Relaxed point defects in Ga3AsS3 (Cm)

Each is one defect in a periodic cell, named by the atoms that it adds and removes. Nearby atoms may have rearranged, and its site needn't be the most stable one. Unless it was free, the lattice is the bulk crystal's, which may come from another functional.

One S vacancy (As8Ga24S23, charge +2), relaxed in r2SCAN+rVV10:
55
Lattice="-7.4542 7.5719 0.0849 7.4542 7.5719 -0.0849 -7.3195 0 -10.5576" pbc="T T T"
Ga -3.715 7.574 -10.581
Ga -7.362 3.795 -10.549
Ga -7.366 11.352 -10.546
As -9.51 3.787 -9.469
As -5.841 7.565 -9.453
As -9.512 11.342 -9.463
As -13.127 7.568 -9.323
S -1.737 7.567 -9.328
S -5.445 3.807 -9.24
S -5.447 11.332 -9.24
Ga -5.413 1.887 -7.964
Ga -1.738 5.648 -8.025
Ga -5.426 5.755 -7.96
Ga -5.423 9.383 -7.967
Ga -1.729 9.49 -8.023
Ga -5.423 13.251 -7.957
Ga -9.115 5.163 -7.614
Ga -9.105 9.977 -7.605
S -3.57 5.714 -6.568
S 0.146 5.657 -6.649
S -3.572 9.442 -6.575
S 0.16 9.489 -6.649
S -3.557 1.884 -6.53
S -7.258 5.676 -6.472
S -7.241 9.476 -6.462
S -3.555 13.271 -6.531
Ga 0.034 7.574 -5.305
Ga -3.728 3.821 -5.198
Ga -3.724 11.33 -5.198
Ga -7.473 7.575 -5.114
As -5.88 3.748 -4.182
As -2.105 7.567 -4.25
As -5.864 11.382 -4.171
As -9.604 7.565 -4.088
S 1.938 7.57 -3.985
S -1.796 3.773 -3.937
S -5.521 7.563 -3.894
S -1.796 11.367 -3.932
Ga -1.825 1.814 -2.658
Ga -5.597 5.572 -2.678
Ga 1.918 5.613 -2.717
Ga -1.763 5.761 -2.73
Ga -1.771 9.379 -2.732
Ga 1.917 9.529 -2.714
Ga -5.587 9.554 -2.671
Ga -1.821 13.327 -2.649
S 0.055 1.864 -1.281
S -3.668 5.605 -1.319
S 3.773 5.643 -1.311
S 0.061 5.721 -1.283
S 0.05 9.429 -1.29
S -3.659 9.538 -1.303
S 3.781 9.508 -1.308
S 0.066 13.287 -1.268
Ga -4.043 7.567 -0.279

One S vacancy (As8Ga24S23, charge -2), relaxed in r2SCAN+rVV10:
55
Lattice="-7.4542 7.5719 0.0849 7.4542 7.5719 -0.0849 -7.3195 0 -10.5576" pbc="T T T"
Ga -3.66 7.564 -10.553
Ga -7.406 3.875 -10.539
Ga -11.098 7.548 -10.409
Ga -7.477 11.255 -10.417
As -13.305 7.476 -9.505
As -9.51 3.871 -9.416
As -5.765 7.549 -9.441
S -5.534 3.799 -9.265
S -1.729 7.621 -9.276
As -9.618 11.374 -9.347
S -5.498 11.294 -9.209
S -9.35 7.825 -8.887
Ga -5.246 1.713 -8.072
Ga -1.79 5.653 -8.001
Ga -1.652 9.601 -8.015
Ga -5.497 13.302 -8.002
Ga -9.197 5.731 -7.913
Ga -5.454 5.708 -7.945
Ga -5.488 9.347 -7.886
Ga -10.278 9.77 -7.518
S 0.251 9.46 -6.69
S 0.109 5.652 -6.624
S -3.521 9.455 -6.606
S -3.633 13.261 -6.569
S -7.329 5.659 -6.51
S -3.604 5.661 -6.543
S -7.246 9.507 -6.494
Ga -3.345 3.459 -5.463
Ga -7.371 7.641 -5.262
Ga 0.023 7.597 -5.346
Ga -3.7 11.333 -5.267
As -5.562 3.692 -4.276
As -2.091 7.581 -4.228
As -5.812 11.317 -4.159
As -9.501 7.635 -4.144
S 1.94 7.551 -4.019
S -1.767 11.36 -3.979
S -1.667 3.819 -3.818
S -5.525 7.526 -3.835
Ga 1.941 9.518 -2.751
Ga -5.46 5.496 -2.681
Ga 1.943 5.587 -2.747
Ga -1.766 5.795 -2.668
Ga -1.803 9.396 -2.697
Ga -1.795 13.338 -2.732
Ga -1.77 1.844 -2.647
Ga -5.513 9.509 -2.608
S 3.816 5.669 -1.371
S 0.07 13.113 -1.357
S 0.113 5.782 -1.293
S 0.063 9.413 -1.313
S 3.796 9.476 -1.32
S 0.081 1.905 -1.241
S -3.603 5.67 -1.241
S -3.635 9.472 -1.23

One S vacancy (As8Ga24S23, charge -1, atomic moments summing to 0.6 μB), relaxed in r2SCAN+rVV10:
55
Lattice="-7.4542 7.5719 0.0849 7.4542 7.5719 -0.0849 -7.3195 0 -10.5576" pbc="T T T"
Ga -3.673 7.58 -10.57
Ga -7.37 3.803 -10.505
Ga -7.418 11.321 -10.519
Ga -11.106 7.615 -10.42
As -5.794 7.54 -9.469
As -9.497 3.861 -9.423
As -9.525 11.348 -9.384
As -13.228 7.617 -9.325
S -1.736 7.626 -9.302
S -5.487 3.775 -9.198
S -5.481 11.342 -9.24
S -9.323 7.799 -8.904
Ga -1.78 5.669 -8.053
Ga -5.508 9.381 -7.971
Ga -1.758 9.582 -8.008
Ga -5.492 13.305 -7.968
Ga -9.196 5.705 -7.903
Ga -5.45 5.726 -7.946
Ga -5.359 1.833 -7.775
Ga -9.454 9.807 -7.471
S -3.581 5.608 -6.574
S 0.089 5.651 -6.641
S -3.623 9.428 -6.598
S 0.049 9.486 -6.579
S -3.622 13.249 -6.56
S -7.327 5.673 -6.507
S -7.266 9.519 -6.472
Ga -3.437 3.376 -5.637
Ga -0.033 7.56 -5.31
Ga -3.712 11.328 -5.252
Ga -7.422 7.6 -5.214
As -5.591 3.663 -4.334
As -2.133 7.543 -4.195
As -9.556 7.628 -4.14
As -5.823 11.329 -4.147
S 1.911 7.53 -4.021
S -1.768 11.351 -3.978
S -1.753 3.782 -3.896
S -5.527 7.545 -3.883
Ga 1.941 9.508 -2.781
Ga -1.783 1.852 -2.663
Ga -5.427 5.501 -2.739
Ga 1.922 5.584 -2.727
Ga -1.8 5.736 -2.667
Ga -1.808 9.383 -2.704
Ga -1.812 13.331 -2.735
Ga -5.537 9.51 -2.616
S 3.809 5.667 -1.354
S 0.106 13.18 -1.401
S 0.069 1.859 -1.252
S 0.088 5.716 -1.283
S 0.075 9.432 -1.337
S 3.782 9.486 -1.336
S -3.642 5.698 -1.216
S -3.648 9.502 -1.245

One As vacancy (As7Ga24S24, charge -3), relaxed in r2SCAN+rVV10:
55
Lattice="-7.4542 7.5719 0.0849 7.4542 7.5719 -0.0849 -7.3195 0 -10.5576" pbc="T T T"
Ga -3.637 7.581 -10.56
Ga -7.313 3.817 -10.473
Ga -7.313 11.325 -10.468
Ga -11.858 7.609 -10.214
As -5.755 7.569 -9.453
As -9.464 3.802 -9.432
As -9.465 11.329 -9.43
S -1.684 7.572 -9.282
S -5.45 3.761 -9.174
S -9.449 7.574 -9.152
S -5.453 11.361 -9.162
Ga -5.394 1.378 -8.167
Ga -5.426 13.737 -8.188
Ga -1.72 5.59 -7.995
Ga -5.467 5.707 -7.993
Ga -5.453 9.418 -7.977
Ga -1.702 9.558 -7.987
Ga -9.231 5.654 -7.91
Ga -9.208 9.49 -7.9
S -3.594 5.703 -6.58
S 0.11 5.677 -6.642
S -3.579 9.438 -6.579
S 0.136 9.466 -6.634
S -3.527 1.871 -6.519
S -7.326 5.673 -6.547
S -7.301 9.472 -6.527
S -3.55 13.261 -6.532
Ga -3.666 3.758 -5.273
Ga -0.052 7.57 -5.347
Ga -3.652 11.384 -5.264
Ga -7.447 7.568 -5.214
As -5.793 3.789 -4.178
As -2.104 7.561 -4.161
As -5.791 11.363 -4.194
As -9.541 7.551 -4.058
S 1.892 7.569 -4.002
S -1.767 3.777 -3.931
S -5.557 7.568 -3.881
S -1.716 11.364 -3.947
Ga -1.763 1.826 -2.654
Ga 1.933 5.605 -2.744
Ga -1.854 9.413 -2.674
Ga 1.912 9.532 -2.742
Ga -5.45 5.578 -2.613
Ga -1.839 5.738 -2.636
Ga -5.469 9.57 -2.639
Ga -1.737 13.3 -2.631
S 0.112 1.889 -1.262
S 0.098 5.699 -1.303
S 3.801 5.67 -1.333
S 0.061 9.449 -1.312
S -3.657 9.545 -1.289
S 3.797 9.486 -1.339
S -3.645 5.676 -1.25
S 0.142 13.266 -1.229

One As vacancy (As7Ga24S24, charge +1), relaxed in r2SCAN+rVV10:
55
Lattice="-7.4542 7.5719 0.0849 7.4542 7.5719 -0.0849 -7.3195 0 -10.5576" pbc="T T T"
Ga -3.654 7.577 -10.573
Ga -7.361 3.736 -10.53
Ga -7.366 11.407 -10.534
Ga -11.16 7.557 -10.369
As -9.482 3.779 -9.451
As -5.77 7.57 -9.45
As -9.485 11.35 -9.452
S -1.69 7.569 -9.304
S -5.433 3.656 -9.237
S -9.201 7.567 -9.18
S -5.437 11.484 -9.248
Ga -5.38 13.539 -8.066
Ga -5.395 1.636 -8.028
Ga -1.723 5.607 -8.04
Ga -5.437 5.685 -7.956
Ga -5.444 9.466 -7.96
Ga -1.73 9.526 -8.035
Ga -9.148 5.578 -7.918
Ga -9.151 9.558 -7.912
S 0.228 5.752 -6.736
S 0.207 9.393 -6.712
S -3.566 1.826 -6.594
S -3.557 5.683 -6.57
S -3.569 9.475 -6.573
S -3.566 13.336 -6.61
S -7.302 5.637 -6.525
S -7.299 9.514 -6.518
Ga 0.014 7.568 -5.267
Ga -3.747 11.391 -5.25
Ga -3.737 3.771 -5.246
Ga -7.432 7.573 -5.217
As -5.865 3.776 -4.156
As -2.122 7.561 -4.165
As -5.87 11.368 -4.155
As -9.562 7.562 -4.127
S 1.924 7.57 -3.968
S -1.824 3.789 -3.893
S -5.515 7.57 -3.917
S -1.866 11.351 -3.874
Ga -1.817 1.797 -2.666
Ga 1.913 5.606 -2.71
Ga 1.909 9.538 -2.711
Ga -1.813 13.346 -2.654
Ga -5.579 5.618 -2.642
Ga -1.832 5.753 -2.616
Ga -1.852 9.377 -2.612
Ga -5.58 9.52 -2.644
S 0.062 1.804 -1.262
S 3.779 5.664 -1.321
S 0.057 9.464 -1.264
S 3.784 9.493 -1.321
S 0.07 13.344 -1.25
S -3.753 5.679 -1.175
S 0.07 5.686 -1.249
S -3.769 9.457 -1.16

One As vacancy (As7Ga24S24, charge -1), loosely relaxed in r2SCAN+rVV10:
55
Lattice="-7.4542 7.5719 0.0849 7.4542 7.5719 -0.0849 -7.3195 0 -10.5576" pbc="T T T"
Ga -3.676 7.582 -10.562
Ga -7.384 3.86 -10.534
Ga -7.39 11.281 -10.54
Ga -11.597 7.565 -9.799
As -9.488 3.826 -9.425
As -5.788 7.569 -9.429
As -9.489 11.311 -9.424
S -5.445 3.918 -9.293
S -1.709 7.577 -9.323
S -5.447 11.215 -9.303
S -9.332 7.577 -9.112
Ga -5.225 13.346 -8.368
Ga -5.228 1.782 -8.345
Ga -1.667 5.602 -8.056
Ga -1.661 9.549 -8.044
Ga -9.161 5.615 -7.864
Ga -5.44 5.768 -7.921
Ga -5.442 9.372 -7.919
Ga -9.157 9.534 -7.851
S 0.323 5.765 -6.878
S 0.311 9.418 -6.839
S -3.581 1.887 -6.573
S -3.528 5.691 -6.585
S -3.534 9.459 -6.587
S -3.594 13.264 -6.589
S -7.292 5.662 -6.488
S -7.28 9.492 -6.474
Ga 0.07 7.583 -5.415
Ga -3.725 3.779 -5.25
Ga -7.42 7.571 -5.158
Ga -3.731 11.37 -5.247
As -2.074 7.555 -4.26
As -5.851 3.807 -4.148
As -9.548 7.56 -4.078
As -5.856 11.343 -4.147
S 1.939 7.57 -4.012
S -1.84 3.806 -3.877
S -5.53 7.573 -3.853
S -1.863 11.322 -3.854
Ga 1.891 5.617 -2.74
Ga 1.882 9.527 -2.747
Ga -1.814 1.821 -2.64
Ga -5.505 5.597 -2.572
Ga -1.91 5.801 -2.619
Ga -1.937 9.31 -2.618
Ga -5.519 9.546 -2.576
Ga -1.801 13.314 -2.627
S 3.759 5.671 -1.328
S 0.037 5.753 -1.308
S 0.017 9.393 -1.323
S 3.757 9.49 -1.329
S 0.062 1.887 -1.23
S 0.08 13.261 -1.215
S -3.733 5.783 -1.147
S -3.761 9.36 -1.132

One As vacancy (As7Ga24S24, charge -2, atomic moments summing to 0.6 μB), loosely relaxed in r2SCAN+rVV10:
55
Lattice="-7.4542 7.5719 0.0849 7.4542 7.5719 -0.0849 -7.3195 0 -10.5576" pbc="T T T"
Ga -3.663 7.579 -10.566
Ga -7.35 3.837 -10.512
Ga -7.354 11.299 -10.513
Ga -11.752 7.569 -9.942
As -9.476 3.811 -9.43
As -5.779 7.568 -9.441
As -9.478 11.312 -9.429
S -1.7 7.574 -9.31
S -5.447 3.853 -9.235
S -5.45 11.277 -9.238
S -9.425 7.572 -9.126
Ga -5.313 1.634 -8.259
Ga -5.314 13.493 -8.274
Ga -1.694 5.594 -8.036
Ga -1.688 9.548 -8.018
Ga -9.199 5.631 -7.886
Ga -5.458 5.746 -7.946
Ga -5.455 9.391 -7.943
Ga -9.192 9.509 -7.87
S 0.222 5.718 -6.772
S 0.227 9.446 -6.743
S -3.555 5.694 -6.584
S -3.56 9.452 -6.582
S -3.572 13.259 -6.552
S -3.564 1.888 -6.54
S -7.314 5.668 -6.512
S -7.297 9.481 -6.498
Ga 0.016 7.575 -5.391
Ga -3.692 3.773 -5.249
Ga -7.429 7.57 -5.176
Ga -3.688 11.378 -5.245
As -5.822 3.804 -4.158
As -2.077 7.56 -4.223
As -5.823 11.35 -4.17
As -9.543 7.558 -4.065
S 1.918 7.568 -4.012
S -1.793 3.787 -3.909
S -5.538 7.569 -3.868
S -1.774 11.355 -3.911
Ga 1.909 5.609 -2.743
Ga -1.897 9.372 -2.66
Ga 1.897 9.529 -2.749
Ga -1.787 1.823 -2.644
Ga -5.467 5.591 -2.584
Ga -1.875 5.77 -2.636
Ga -5.485 9.557 -2.607
Ga -1.769 13.311 -2.624
S 0.066 5.724 -1.309
S 3.777 5.666 -1.331
S 0.039 9.421 -1.326
S 3.775 9.489 -1.333
S 0.092 1.883 -1.245
S -3.677 5.739 -1.202
S -3.695 9.459 -1.229
S 0.115 13.265 -1.22

One Ga vacancy (As8Ga23S24, charge -3), loosely relaxed in r2SCAN+rVV10:
55
Lattice="-7.4542 7.5719 0.0849 7.4542 7.5719 -0.0849 -7.3195 0 -10.5576" pbc="T T T"
Ga -3.648 7.582 -10.564
Ga -7.353 11.377 -10.494
Ga -7.295 3.789 -10.43
Ga -11.236 7.567 -10.357
As -5.753 7.587 -9.473
As -9.471 3.746 -9.423
As -9.481 11.321 -9.443
S -1.734 7.572 -9.286
S -5.457 3.701 -9.18
S -9.167 7.564 -9.186
S -5.456 11.382 -9.188
As -13.108 7.941 -9.047
Ga -5.457 5.652 -8.076
Ga -1.754 5.6 -8.035
Ga -5.444 9.401 -7.961
Ga -5.528 13.48 -8.035
Ga -9.213 5.605 -7.935
Ga -9.25 9.522 -7.857
Ga -1.65 9.536 -7.933
S 0.085 5.643 -6.622
S -7.326 5.668 -6.566
S -3.605 5.702 -6.609
S -3.592 9.43 -6.568
S 0.151 9.424 -6.632
S -3.6 13.242 -6.581
S -3.534 1.839 -6.549
S -7.285 9.489 -6.534
Ga -3.657 3.707 -5.354
Ga -0.085 7.617 -5.354
Ga -7.466 7.568 -5.251
Ga -3.694 11.354 -5.265
As -5.779 3.792 -4.2
As -5.807 11.345 -4.15
As -2.14 7.537 -4.149
As -9.575 7.563 -4.117
S 1.856 7.551 -3.991
S -1.798 3.814 -3.912
S -5.57 7.562 -3.893
S -1.792 11.35 -3.92
Ga 1.909 9.531 -2.773
Ga -1.786 1.839 -2.701
Ga 1.91 5.605 -2.721
Ga -1.835 9.381 -2.67
Ga -1.759 13.336 -2.662
Ga -5.504 5.582 -2.632
Ga -1.814 5.741 -2.622
Ga -5.538 9.525 -2.617
S 3.783 9.481 -1.368
S 0.054 1.879 -1.289
S 0.08 5.691 -1.273
S 3.794 5.675 -1.347
S 0.067 9.478 -1.314
S 0.113 13.299 -1.253
S -3.672 5.668 -1.215
S -3.674 9.467 -1.241

One Ga vacancy (As8Ga23S24, charge -2, atomic moments summing to 0.5 μB), loosely relaxed in r2SCAN+rVV10:
55
Lattice="-7.4542 7.5719 0.0849 7.4542 7.5719 -0.0849 -7.3195 0 -10.5576" pbc="T T T"
Ga -3.623 7.586 -10.555
Ga -7.372 11.364 -10.523
Ga -7.309 3.811 -10.44
Ga -11.172 7.567 -10.437
As -5.734 7.598 -9.461
As -9.48 3.747 -9.421
As -9.488 11.324 -9.445
S -1.698 7.575 -9.266
S -5.459 3.74 -9.209
S -9.18 7.57 -9.196
S -5.461 11.393 -9.215
As -13.048 7.959 -8.995
Ga -5.459 5.664 -8.058
Ga -1.761 5.595 -8.026
Ga -5.433 9.417 -7.951
Ga -5.525 13.388 -7.975
Ga -9.214 5.605 -7.939
Ga -9.228 9.534 -7.863
Ga -1.64 9.55 -7.922
S -3.538 1.799 -6.584
S 0.082 5.615 -6.61
S -7.336 5.672 -6.566
S -3.606 5.684 -6.595
S 0.178 9.407 -6.642
S -3.586 9.456 -6.559
S -3.613 13.277 -6.576
S -7.281 9.5 -6.534
Ga -3.692 3.677 -5.367
Ga -7.461 7.574 -5.25
Ga -0.075 7.608 -5.348
Ga -3.714 11.372 -5.251
As -5.805 3.763 -4.205
As -2.146 7.542 -4.168
As -9.568 7.569 -4.108
As -5.825 11.355 -4.137
S 1.862 7.543 -3.994
S -1.824 3.796 -3.916
S -5.565 7.561 -3.9
S -1.801 11.373 -3.922
Ga 1.911 9.515 -2.764
Ga -1.792 1.832 -2.679
Ga -5.521 5.572 -2.661
Ga 1.902 5.614 -2.705
Ga -1.823 9.388 -2.691
Ga -1.821 5.741 -2.644
Ga -5.544 9.523 -2.624
Ga -1.775 13.346 -2.648
S 3.784 9.484 -1.353
S 0.066 1.877 -1.27
S 0.055 5.71 -1.276
S 3.795 5.675 -1.33
S -3.669 9.476 -1.255
S 0.06 9.459 -1.314
S -3.693 5.655 -1.225
S 0.122 13.303 -1.25

One interstitial S atom (As8Ga24S25, charge -2), relaxed in r2SCAN+rVV10:
57
Lattice="-7.4542 7.5719 0.0849 7.4542 7.5719 -0.0849 -7.3195 0 -10.5576" pbc="T T T"
Ga -3.587 7.665 -10.579
As -5.691 7.575 -9.454
As -13.074 7.681 -9.454
As -9.544 11.317 -9.493
As -9.432 3.767 -9.333
S -1.676 7.585 -9.26
S -5.459 11.374 -9.33
S -9.099 7.527 -9.116
S -6.085 3.901 -8.213
Ga -1.658 5.574 -8.085
Ga -5.388 13.348 -8.076
Ga -5.431 9.459 -7.995
Ga -5.335 1.832 -7.899
Ga -9.107 9.539 -7.941
Ga -1.654 9.506 -7.913
Ga -9.049 5.591 -7.803
Ga -5.328 5.922 -7.773
S 0.229 5.537 -6.736
S -3.597 9.454 -6.563
S -3.578 13.224 -6.604
S -3.467 1.878 -6.546
S -3.402 5.77 -6.538
S 0.196 9.255 -6.526
S -7.257 9.649 -6.538
S -7.241 5.964 -6.357
Ga -3.703 3.832 -5.318
Ga 0.069 7.35 -5.299
Ga -3.721 11.352 -5.194
Ga -7.434 7.825 -5.07
As -2.062 7.506 -4.311
As -9.65 7.557 -4.25
As -5.827 3.826 -4.233
As -5.829 11.362 -4.099
S -1.829 3.785 -3.997
S -1.755 11.37 -3.972
S 1.943 7.499 -3.945
S -5.548 7.736 -3.734
Ga -2.045 1.797 -2.809
Ga -1.574 9.295 -2.839
Ga 1.938 9.546 -2.812
Ga -5.517 5.662 -2.687
Ga -1.841 5.748 -2.72
Ga -1.76 13.393 -2.746
Ga 1.903 5.541 -2.586
Ga -5.621 9.74 -2.298
S -0.338 1.668 -1.43
S 3.893 5.787 -1.354
S -3.279 9.298 -1.405
S -3.661 5.594 -1.265
S -0.054 5.716 -1.301
S 0.164 9.423 -1.344
S 3.708 9.586 -1.344
S 0.085 13.271 -1.317
S 2.073 3.259 -0.387
Ga -0.086 3.625 -0.097
Ga -3.62 7.566 0.01
Ga -0.094 11.34 -0.043

One interstitial S atom (As8Ga24S25, charge -1, atomic moments summing to 0.6 μB), relaxed in r2SCAN+rVV10:
57
Lattice="-7.4542 7.5719 0.0849 7.4542 7.5719 -0.0849 -7.3195 0 -10.5576" pbc="T T T"
Ga -3.582 7.62 -10.588
Ga -10.968 7.549 -10.494
As -5.695 7.548 -9.476
As -9.439 3.783 -9.375
As -13.108 7.663 -9.413
As -9.548 11.34 -9.444
S -1.671 7.57 -9.263
S -5.473 11.365 -9.322
S -9.095 7.551 -9.121
S -5.824 3.851 -8.451
Ga -5.4 13.324 -8.058
Ga -1.659 5.587 -8.031
Ga -5.44 9.438 -8.013
Ga -1.663 9.513 -7.969
Ga -9.061 5.6 -7.853
Ga -9.121 9.544 -7.911
Ga -5.35 1.732 -7.782
Ga -5.306 5.935 -7.767
S 0.234 5.578 -6.679
S -3.593 9.451 -6.603
S -3.57 13.214 -6.619
S -3.461 1.854 -6.485
S -3.413 5.776 -6.493
S 0.168 9.354 -6.525
S -7.249 9.585 -6.534
S -7.225 5.839 -6.412
Ga -3.701 3.824 -5.282
Ga 0.046 7.43 -5.288
Ga -3.716 11.338 -5.22
Ga -7.398 7.732 -5.104
As -9.614 7.51 -4.264
As -2.096 7.56 -4.312
As -5.826 3.823 -4.198
As -5.809 11.342 -4.064
S -1.812 3.788 -3.995
S 1.947 7.567 -3.974
S -1.763 11.355 -3.975
S -5.523 7.707 -3.759
Ga -1.991 1.77 -2.847
Ga -1.88 5.772 -2.756
Ga -1.636 9.321 -2.798
Ga 1.936 9.573 -2.755
Ga 1.896 5.625 -2.667
Ga -5.523 5.662 -2.669
Ga -1.757 13.363 -2.742
Ga -5.549 9.698 -2.298
S -0.261 1.674 -1.448
S -0.068 5.758 -1.37
S 3.865 5.757 -1.391
S 3.766 9.544 -1.353
S -3.667 5.616 -1.256
S -3.357 9.339 -1.327
S 0.128 9.429 -1.317
S 0.077 13.28 -1.302
Ga -0.204 3.671 -0.266
S 2.006 3.404 -0.174
Ga -0.11 11.354 -0.023

One interstitial As atom (As9Ga24S24, charge +1), relaxed in r2SCAN+rVV10:
57
Lattice="-7.4542 7.5719 0.0849 7.4542 7.5719 -0.0849 -7.3195 0 -10.5576" pbc="T T T"
Ga -7.427 3.774 -10.497
Ga -7.4 11.339 -10.487
Ga -3.728 7.348 -10.427
Ga -11.18 7.824 -10.341
As -5.894 7.578 -9.526
As -9.544 3.77 -9.416
As -13.347 7.596 -9.429
As -9.517 11.333 -9.375
S -1.746 7.574 -9.251
S -5.529 3.778 -9.203
S -5.474 11.352 -9.227
S -9.225 7.582 -9.136
Ga -5.653 1.8 -7.977
Ga -1.755 5.645 -8.011
Ga -5.686 5.773 -8.019
Ga -5.446 9.351 -7.998
Ga -1.765 9.544 -7.955
Ga -5.455 13.365 -8.01
Ga -9.245 5.59 -7.883
Ga -9.186 9.508 -7.861
S -3.744 1.757 -6.676
S 0.159 5.728 -6.682
S -3.775 5.876 -6.742
S -3.623 9.428 -6.556
S -3.631 13.295 -6.554
S -7.264 9.397 -6.546
S 0.084 9.539 -6.5
S -7.39 5.584 -6.444
Ga -3.682 3.835 -5.826
Ga -0.038 7.554 -5.267
Ga -3.744 11.362 -5.26
Ga -7.479 7.544 -5.176
S -1.573 3.892 -5.082
As -2.163 7.515 -4.162
As -5.878 11.347 -4.167
As -9.609 7.576 -4.082
S 1.906 7.529 -3.976
S -1.765 11.353 -4.017
S -5.543 7.577 -3.872
As -4.913 3.783 -3.703
As -2.498 3.774 -3.097
Ga 1.894 5.56 -2.704
Ga -1.886 9.422 -2.743
Ga -1.865 13.271 -2.717
Ga 1.92 9.324 -2.571
Ga -5.566 9.559 -2.622
Ga -5.516 5.791 -2.453
Ga -1.862 1.555 -2.391
Ga -1.857 5.993 -2.36
S 3.77 5.543 -1.329
S -0.015 9.471 -1.348
S -3.687 9.613 -1.255
S 0.004 13.234 -1.309
S 0.096 1.835 -1.208
S 0.116 5.719 -1.193
S 3.687 9.262 -1.102
S -3.744 5.894 -0.982

One interstitial As atom (As9Ga24S24, charge +3), loosely relaxed in r2SCAN+rVV10:
57
Lattice="-7.4542 7.5719 0.0849 7.4542 7.5719 -0.0849 -7.3195 0 -10.5576" pbc="T T T"
Ga -11.231 7.574 -10.51
Ga -7.401 3.648 -10.426
Ga -7.394 11.556 -10.436
As -9.549 3.785 -9.43
As -13.305 7.588 -9.351
As -5.632 7.595 -9.381
As -9.545 11.382 -9.444
S -1.84 7.584 -9.286
S -5.447 3.762 -9.231
S -5.443 11.434 -9.232
S -9.406 7.569 -8.925
Ga -1.801 5.638 -8.003
Ga -1.807 9.527 -7.996
Ga -5.513 1.819 -7.905
Ga -5.559 5.62 -7.906
Ga -5.558 9.573 -7.916
Ga -5.508 13.37 -7.894
Ga -9.251 5.478 -7.785
Ga -9.243 9.687 -7.798
S 0.063 5.665 -6.6
S -3.666 5.797 -6.592
S -3.682 9.405 -6.59
S 0.062 9.521 -6.601
S -3.648 1.927 -6.523
S -7.356 5.663 -6.488
S -7.348 9.537 -6.488
S -3.646 13.27 -6.498
Ga -3.772 3.874 -5.258
Ga -0.027 7.594 -5.305
Ga -7.44 7.602 -5.164
Ga -3.776 11.32 -5.246
As -5.893 3.836 -4.188
As -2.124 7.589 -4.179
As -5.896 11.326 -4.165
As -9.588 7.597 -4.147
S -1.831 3.818 -3.985
S 1.921 7.583 -4.026
S -1.84 11.374 -3.969
S -5.513 7.588 -3.9
Ga 2.066 9.576 -2.863
Ga 2.034 5.606 -2.847
Ga -1.78 1.846 -2.725
Ga -1.9 5.735 -2.716
Ga -1.886 9.444 -2.72
Ga -1.788 13.354 -2.717
Ga -5.561 5.635 -2.634
Ga -5.543 9.537 -2.615
S 0.116 5.507 -1.383
S 3.795 5.638 -1.362
S 3.813 9.558 -1.357
S 0.138 9.72 -1.42
S 0.043 1.835 -1.285
S 0.045 13.381 -1.281
S -3.691 5.648 -1.221
S -3.663 9.516 -1.207
As -0.343 7.62 -0.182
Ga 3.715 7.596 -0.197

One interstitial As atom (As9Ga24S24, charge -1), loosely relaxed in r2SCAN+rVV10:
57
Lattice="-7.4542 7.5719 0.0849 7.4542 7.5719 -0.0849 -7.3195 0 -10.5576" pbc="T T T"
Ga -3.566 7.606 -10.579
Ga -7.324 3.843 -10.545
Ga -11.05 7.598 -10.493
Ga -7.297 11.363 -10.538
As -9.486 3.879 -9.514
As -5.716 7.604 -9.507
As -9.431 11.296 -9.486
As -13.16 7.591 -9.365
S -1.682 7.593 -9.258
S -5.422 3.809 -9.207
S -9.135 7.586 -9.175
S -5.429 11.397 -9.168
Ga -1.739 5.569 -8.095
Ga -1.742 9.63 -8.111
Ga -5.449 5.788 -7.971
Ga -5.452 9.41 -7.956
Ga -5.426 1.854 -7.948
Ga -9.152 5.62 -7.917
Ga -9.111 9.545 -7.919
Ga -5.433 13.367 -7.904
S 0.072 5.66 -6.664
S 0.081 9.571 -6.687
S -3.53 1.922 -6.589
S -3.558 5.702 -6.619
S -3.555 9.521 -6.624
S -7.286 5.681 -6.526
S -7.284 9.511 -6.494
S -3.526 13.309 -6.546
Ga -0.615 7.626 -5.692
Ga -3.647 3.82 -5.229
Ga -7.445 7.586 -5.193
Ga -3.646 11.388 -5.21
As -2.612 7.613 -4.25
As -5.739 3.782 -4.115
As 2.654 7.583 -4.104
As -5.741 11.39 -4.1
As -9.502 7.587 -3.994
S -1.71 3.825 -3.943
S -5.56 7.581 -3.905
S -1.71 11.38 -3.928
S 0.357 7.596 -3.739
Ga -1.656 5.891 -2.782
Ga -1.677 9.324 -2.759
Ga 2.199 5.659 -2.701
Ga 2.194 9.512 -2.712
Ga -1.715 1.893 -2.612
Ga -5.447 5.613 -2.631
Ga -5.452 9.552 -2.626
Ga -1.709 13.304 -2.59
S 0.155 1.888 -1.262
S -3.571 5.712 -1.273
S 0.203 5.694 -1.31
S 0.19 9.512 -1.316
S 0.175 13.317 -1.251
S 3.975 5.596 -1.163
S -3.592 9.5 -1.249
S 3.983 9.609 -1.176
